Relaxed point defects in BaSnO3 (Pm-3m)

Each is one defect in a periodic cell, named by the atoms that it adds and removes. Nearby atoms may have rearranged, and its site needn't be the most stable one. Unless it was free, the lattice is the bulk crystal's, which may come from another functional.

Sn in place of one Ba atom (Ba11O36Sn13, charge +2), loosely relaxed in r2SCAN:
60
Lattice="4.1313 8.2626 4.1313 4.1313 4.1313 -8.2626 -4.1313 8.2626 -4.1313" pbc="T T T"
O 2.004 12.396 -10.257
Ba 0.011 8.27 -8.254
O 2.106 10.287 -8.278
Ba 0.046 12.382 -8.275
O 2.054 14.499 -8.267
O 2.605 4.131 -6.571
O -1.779 8.264 -6.262
O 0.003 10.466 -6.255
Sn 6.136 14.511 -6.254
Sn 2.124 6.21 -6.204
O 4.161 6.445 -6.2
O 1.934 8.244 -6.226
O 4.121 10.198 -6.185
Sn 2.05 10.316 -6.225
Sn 6.139 10.28 -6.25
O 2.161 12.401 -6.228
O -0.023 14.335 -6.211
Sn 2.034 14.47 -6.212
O 4.108 14.592 -6.186
O 1.92 16.547 -6.238
O 4.148 18.359 -6.15
Sn -2.056 10.279 -6.143
O 6.033 12.4 -6.077
Sn 7.431 12.395 -4.496
O 2.098 6.058 -4.166
O 6.275 10.542 -4.162
Ba 0.002 12.354 -4.176
O 6.277 14.245 -4.175
Ba -0.008 4.175 -4.131
O -1.959 6.154 -4.116
Ba 0 8.272 -4.098
Ba 4.112 8.255 -4.128
O 2.043 10.347 -4.15
O -1.93 10.351 -4.107
Ba 3.952 12.41 -4.137
O 1.968 14.473 -4.102
Sn -2.074 6.228 -2.084
Sn 2.062 6.172 -2.082
O 0.022 6.31 -2.056
O 2.199 8.264 -2.11
Sn -2.066 10.308 -2.08
Sn 2.07 10.345 -2.082
Sn 6.238 10.323 -2.056
O 4.172 10.54 -2.119
O 1.88 12.45 -2.062
O 4.203 14.249 -2.111
O -1.862 4.103 -2.049
O 1.864 4.079 -2.017
O 0.027 10.226 -1.996
O -1.851 12.427 -2.042
Sn 2.084 14.521 -2.013
O -0.034 14.994 -1.717
Ba 4.154 8.262 -0.053
Ba 0.005 4.125 -0.005
O 2.14 6.253 0.01
Ba -0.038 8.262 -0.044
O 2.178 10.29 0.004
O 6.106 10.404 0.007
Ba -0.005 12.408 -0.012
O 4.103 9.801 2.409

Sn in place of one Ba atom (Ba11O36Sn13, charge +1, atomic moments summing to 0.8 μB), loosely relaxed in r2SCAN:
60
Lattice="4.1313 8.2626 4.1313 4.1313 4.1313 -8.2626 -4.1313 8.2626 -4.1313" pbc="T T T"
O 2.052 12.395 -10.237
Ba -0.001 8.272 -8.257
O 2.1 10.294 -8.272
Ba 0.029 12.387 -8.293
O 2.076 14.494 -8.264
O 2.335 4.129 -6.413
O -1.853 8.265 -6.265
Sn 2.102 6.198 -6.197
O 4.145 6.371 -6.157
O 1.973 8.249 -6.226
Sn -2.066 10.293 -6.157
Sn 2.056 10.324 -6.22
O 4.137 10.251 -6.179
O 0.002 10.436 -6.238
O 2.146 12.4 -6.218
O -0.017 14.369 -6.215
Sn 2.049 14.467 -6.211
O 4.133 14.541 -6.176
O 1.963 16.543 -6.229
O 4.14 18.423 -6.134
O 6.158 12.398 -6.038
Sn 7.612 12.391 -4.432
O 2.052 10.34 -4.15
O 6.315 10.498 -4.15
Ba -0.007 12.364 -4.17
O 6.313 14.293 -4.159
O 1.999 2.122 -4.123
Ba -0.011 4.163 -4.144
O -1.98 6.149 -4.127
O 2.065 6.123 -4.148
Ba -0.03 8.267 -4.122
Ba 4.113 8.254 -4.13
O -1.972 10.37 -4.118
Ba 4.022 12.405 -4.125
O 2.006 14.461 -4.124
O -1.916 4.121 -2.053
Sn -2.081 6.229 -2.09
Sn 2.057 6.184 -2.076
O 0.01 6.278 -2.054
O 2.159 8.264 -2.096
Sn -2.078 10.3 -2.086
Sn 2.063 10.337 -2.082
Sn 6.226 10.332 -2.053
O 4.15 10.462 -2.112
O 1.934 12.426 -2.074
O 4.172 14.319 -2.112
O 1.919 4.104 -2.043
O 0.014 10.257 -2.032
O -1.918 12.407 -2.041
Sn 2.068 14.507 -2.031
O -0.021 14.8 -1.893
Ba 0.016 4.109 0.002
O 2.103 6.245 0.007
Ba -0.025 8.267 -0.034
Ba 4.155 8.267 -0.039
O 2.121 10.292 0
Ba 0.014 12.416 0.002
Sn 2.038 6.152 2.027
Sn 2.041 10.376 2.024
O 4.114 9.987 2.239
